Relaxed structures: R-3m SrCN2(01-12) on Fd-3m Ge(110)

3 cells of SrCN2(01-12) on 3 of Ge(110), with [20-2-1] along [1-1-2]; the film is strained by +2.3% and +1.2% in the plane and −0.9% along its normal. The learned potential PET-MAD placed the film on the substrate, for up to three pairs of terminations. DFT then relaxed up to 6 Å on each side of the interface, with the rest of the substrate held and the rest of the film rigid, and the same atoms of each slab alone.

The interface (18 C, 66 Ge, 6 H, 36 N and 18 Sr atoms), relaxed in r2SCAN+rVV10:
144
Lattice="4.0008 5.658 0 -8.0016 5.658 0 0 0 53.76" pbc="T T F"
H 0.011 1.942 7.069
H -6 5.136 7.065
H -1.999 5.136 7.065
H 2.002 5.136 7.065
H -3.99 7.6 7.069
H 0.011 7.6 7.069
Ge -3.997 2.852 8.311
Ge 0.004 2.852 8.311
Ge -1.997 4.229 8.311
Ge 2.004 4.229 8.311
Ge -3.997 8.509 8.311
Ge -1.997 9.887 8.311
Ge 0.004 1.418 10.282
Ge -5.998 5.659 10.283
Ge -1.997 5.659 10.283
Ge 2.004 5.659 10.283
Ge -3.997 7.076 10.282
Ge 0.004 7.076 10.282
Ge -3.999 2.829 12.285
Ge 0.002 2.829 12.285
Ge -5.999 4.246 12.284
Ge -1.998 4.246 12.284
Ge 2.003 4.246 12.284
Ge -3.999 8.487 12.285
Ge 0 1.415 14.285
Ge -6.001 5.658 14.285
Ge -2 5.658 14.285
Ge 2 5.658 14.285
Ge -4.001 7.072 14.285
Ge 0 7.072 14.285
Ge -4.001 2.829 16.286
Ge 0 2.829 16.286
Ge -6.001 4.244 16.286
Ge -2 4.244 16.286
Ge 2 4.244 16.286
Ge -4.001 8.487 16.286
Ge 0 1.415 18.286
Ge -6.001 5.658 18.286
Ge -2 5.658 18.286
Ge 2 5.658 18.286
Ge -4.001 7.072 18.286
Ge 0 7.072 18.286
Ge -4.001 2.829 20.287
Ge 0 2.829 20.287
Ge -6.001 4.244 20.287
Ge -2 4.244 20.287
Ge 2 4.244 20.287
Ge -4.001 8.487 20.287
Ge 0 1.415 22.287
Ge -6.001 5.658 22.287
Ge -2 5.658 22.287
Ge 2 5.658 22.287
Ge -4.001 7.072 22.287
Ge 0 7.072 22.287
Ge 0.035 2.805 24.342
Ge -4.015 2.867 24.261
Ge -1.972 4.229 24.282
Ge 2.008 4.262 24.268
Ge -4.023 8.482 24.258
Ge -2.032 9.914 24.329
Ge -2.036 5.694 26.221
Ge 0.03 7.038 26.237
Ge 2.04 5.656 26.252
Ge -4.024 7.105 26.256
Ge 0.007 1.45 26.433
Ge -5.994 5.639 26.383
Ge -3.902 3.074 27.963
Ge 0.062 3.156 28.295
Ge -2.172 9.58 28.315
Ge 2.098 4.493 28.353
Ge -2.032 4.599 28.424
Ge -4.262 8.265 28.355
N 0.252 2.407 30.246
N -6.264 4.521 30.256
C 1.287 2.742 30.878
C -5.22 4.797 30.887
Sr 3.327 5.669 30.953
Sr -3.172 7.446 31.129
Sr -1.785 3.824 31.346
N -4.231 5.048 31.541
C 0.138 6.685 31.498
N 1.296 7.121 31.513
N -5.743 8.718 31.53
N -0.999 6.251 31.587
N 3.428 5.613 33.606
N -3.308 7.577 33.741
N -1.971 3.729 33.933
C -7.52 6.009 34.106
Sr 1.109 6.946 34.148
Sr -5.531 8.859 34.139
Sr -4.193 5.104 34.185
C -2.22 7.95 34.181
C -0.863 4.121 34.293
N 0.252 4.511 34.638
N -6.464 6.408 34.6
N -1.133 8.327 34.617
N -4.014 5.094 36.742
N 1.32 6.98 36.742
N -5.348 8.866 36.742
C -1.654 1.789 37.239
Sr 0.345 4.619 37.239
C -2.987 5.561 37.239
Sr -6.323 6.505 37.239
Sr -0.988 8.391 37.239
C -4.321 9.333 37.239
N -0.626 2.255 37.736
N -1.96 6.027 37.736
N -3.293 9.799 37.736
N 0.626 4.613 39.834
N -6.042 6.499 39.834
N -0.707 8.385 39.834
Sr -0.349 2.252 40.331
C -3.681 3.194 40.33
C 1.653 5.08 40.33
Sr -1.683 6.024 40.331
C -5.015 6.966 40.33
Sr -3.016 9.796 40.331
N -2.654 3.659 40.827
N 2.681 5.545 40.827
N -3.987 7.431 40.827
N -0.252 2.338 42.972
N -1.586 6.11 42.972
N -2.919 9.882 42.972
C 0.842 2.726 43.375
Sr -2.483 3.672 43.447
C -5.826 4.612 43.375
Sr 2.851 5.558 43.447
C -0.492 6.498 43.375
Sr -3.817 7.444 43.447
N 1.937 3.113 43.776
N -4.731 4.999 43.776
N 0.603 6.885 43.776
N -2.551 3.647 46.125
N 2.784 5.533 46.125
N -3.884 7.419 46.125
Sr 1.874 3.087 46.343
Sr -4.794 4.973 46.343
Sr 0.54 6.859 46.343
C -0.077 0.278 46.397
C -1.41 4.05 46.397
C -2.744 7.822 46.397
N -0.278 4.446 46.624
N -6.946 6.332 46.624
N -1.612 8.218 46.624

The strained slab of R-3m SrCN2(01-12) alone (18 C, 36 N and 18 Sr atoms), relaxed in r2SCAN+rVV10:
72
Lattice="4.0008 5.658 0 -8.0016 5.658 0 0 0 28.8" pbc="T T F"
N 0.29 2.404 6.61
N -1.043 6.176 6.61
N -2.377 9.948 6.61
C 1.425 2.806 6.826
C -5.243 4.692 6.826
C 0.091 6.578 6.826
Sr -1.858 3.767 6.867
Sr 3.477 5.653 6.867
Sr -3.191 7.539 6.867
N -4.098 5.098 7.073
N 1.236 6.984 7.072
N -5.432 8.87 7.073
N -1.962 3.73 9.429
N 3.373 5.616 9.429
N -3.295 7.502 9.429
C -0.865 4.121 9.829
Sr -4.21 5.061 9.751
C -7.533 6.007 9.829
Sr 1.125 6.947 9.751
C -2.199 7.893 9.829
Sr -5.543 8.833 9.751
N 0.234 4.514 10.22
N -6.434 6.4 10.22
N -1.1 8.286 10.22
N -4.019 5.078 12.353
N 1.316 6.964 12.353
N -5.352 8.85 12.353
C -1.658 1.772 12.85
C -2.992 5.544 12.85
C -4.325 9.316 12.85
Sr 0.341 4.603 12.851
Sr -6.327 6.489 12.851
Sr -0.993 8.375 12.851
N -0.63 2.238 13.347
N -1.964 6.01 13.347
N -3.298 9.782 13.347
N 0.622 4.597 15.445
N -6.046 6.483 15.445
N -0.712 8.369 15.445
Sr -0.353 2.236 15.942
C -3.686 3.177 15.942
C 1.649 5.063 15.942
Sr -1.687 6.008 15.942
C -5.019 6.949 15.942
Sr -3.021 9.78 15.942
N -2.658 3.643 16.439
N 2.676 5.529 16.439
N -3.992 7.415 16.439
N -0.256 2.321 18.584
N -1.59 6.093 18.584
N -2.924 9.865 18.584
C 0.838 2.709 18.987
C -5.83 4.595 18.987
C -0.496 6.481 18.987
Sr -2.488 3.655 19.058
Sr 2.847 5.541 19.058
Sr -3.821 7.427 19.058
N 1.932 3.096 19.388
N -4.736 4.982 19.388
N 0.599 6.868 19.388
N -2.555 3.631 21.737
N 2.779 5.517 21.737
N -3.889 7.402 21.737
C -0.081 0.261 22.008
Sr 1.869 3.07 21.954
C -1.415 4.033 22.008
Sr -4.799 4.956 21.954
Sr 0.536 6.842 21.954
C -2.748 7.805 22.008
N -0.283 4.429 22.235
N -6.951 6.315 22.235
N -1.616 8.201 22.235
